Relaxed surfaces of CuTeNa (P4/nmm)

Miller indices refer to the conventional cell with roughly a = 4.3 Å, c = 7.0 Å. A slab's termination, or an adsorbate's site, needn't be the most stable one. Unless it was free, the lattice is the bulk crystal's, which may come from another functional.

A (001) slab (4 Cu, 4 Na and 4 Te atoms), relaxed in r2SCAN+rVV10:
12
Lattice="4.332 0 0 0 4.332 0 0 0 26.4877" pbc="T T F"
Na 3.249 3.249 7.5
Te 1.083 1.083 8.105
Cu 3.249 1.083 9.716
Cu 1.083 3.249 9.716
Te 3.249 3.249 11.296
Na 1.083 1.083 12.02
Na 3.249 3.249 14.467
Te 1.083 1.083 15.192
Cu 3.249 1.083 16.772
Cu 1.083 3.249 16.772
Te 3.249 3.249 18.382
Na 1.083 1.083 18.988

A (111) slab (10 Cu, 10 Na and 10 Te atoms), relaxed in r2SCAN+rVV10:
30
Lattice="6.1264 0 0 3.0632 7.6929 0 0 0 27.6125" pbc="T T F"
Te 6.126 0.666 7.388
Na 3.063 1.165 7.486
Na 6.126 3.631 8.556
Cu 4.284 6.491 8.699
Cu 7.969 6.491 8.699
Te 3.063 4.206 8.779
Te 6.126 7.227 10.267
Na 6.126 0.557 10.613
Cu 4.355 5.239 10.941
Cu 7.898 5.239 10.941
Na 3.063 2.485 11.408
Te 6.126 3.368 11.783
Te 3.063 6.185 13.077
Na 6.126 6.608 13.316
Cu 1.711 4.034 13.806
Cu 4.415 4.034 13.806
Na 6.126 1.459 14.296
Te 3.063 1.883 14.536
Te 6.126 4.699 15.83
Na 3.063 5.583 16.204
Cu 1.771 2.829 16.671
Cu 4.355 2.829 16.671
Na 6.126 7.511 17
Te 6.126 0.841 17.345
Te 3.063 3.861 18.833
Cu 1.843 1.576 18.914
Cu 4.284 1.576 18.914
Na 6.126 4.437 19.057
Na 3.063 6.903 20.126
Te 6.126 7.401 20.225

A (113) slab (12 Cu, 12 Na and 12 Te atoms), relaxed in r2SCAN+rVV10:
36
Lattice="6.1264 0 0 3.0632 11.5865 0 0 0 25.9397" pbc="T T F"
Na 6.126 1.866 7.525
Te 3.063 2.043 7.679
Te 3.063 6.326 8.51
Cu 1.85 4.059 8.792
Cu 4.277 4.059 8.792
Na 6.126 6.674 9.009
Na 6.126 10.908 9.239
Te 3.063 11.396 9.885
Cu 1.771 1.876 10.104
Cu 4.355 1.876 10.104
Te 6.126 3.936 10.526
Na 3.063 8.336 10.873
Na 3.063 4.563 11.321
Te 6.126 8.868 11.533
Cu 4.416 10.839 12.139
Cu 7.837 10.839 12.139
Te 3.063 1.444 12.368
Na 6.126 1.933 12.913
Na 6.126 6.102 13.027
Te 3.063 6.59 13.572
Cu 4.774 8.782 13.8
Cu 7.479 8.782 13.8
Te 3.063 10.753 14.407
Na 3.063 3.472 14.619
Na 6.126 11.285 15.067
Te 6.126 4.098 15.414
Cu 1.771 6.158 15.836
Cu 4.355 6.158 15.836
Te 6.126 8.225 16.055
Na 3.063 8.713 16.701
Na 6.126 1.361 16.931
Cu 1.85 3.976 17.148
Cu 4.277 3.976 17.148
Te 3.063 1.708 17.43
Te 3.063 5.992 18.261
Na 6.126 6.169 18.415

A (112) slab (10 Cu, 10 Na and 10 Te atoms), relaxed in r2SCAN+rVV10:
30
Lattice="6.1264 0 0 0 9.3451 0 0 0 24.7822" pbc="T T F"
Na 0 2.848 7.395
Te 3.063 2.952 7.595
Te 3.063 7.322 7.619
Na 0 7.802 8.023
Cu 1.85 5.137 8.296
Cu 4.276 5.137 8.296
Na 3.063 0.42 9.522
Cu 1.779 3.204 9.993
Cu 4.347 3.204 9.993
Te 0 5.333 10.018
Te 0 1.163 10.075
Na 3.063 6.157 10.655
Na 0 7.959 11.949
Te 3.063 3.382 12.295
Cu 1.318 1.312 12.391
Cu 4.809 1.312 12.391
Te 3.063 8.588 12.488
Na 0 4.011 12.833
Na 3.063 5.813 14.128
Te 0 1.462 14.708
Te 0 6.637 14.764
Cu 1.779 8.766 14.789
Cu 4.347 8.766 14.789
Na 3.063 2.205 15.26
Cu 1.85 6.833 16.486
Cu 4.276 6.833 16.486
Na 0 4.168 16.759
Te 3.063 4.648 17.163
Te 3.063 9.018 17.187
Na 0 9.122 17.387
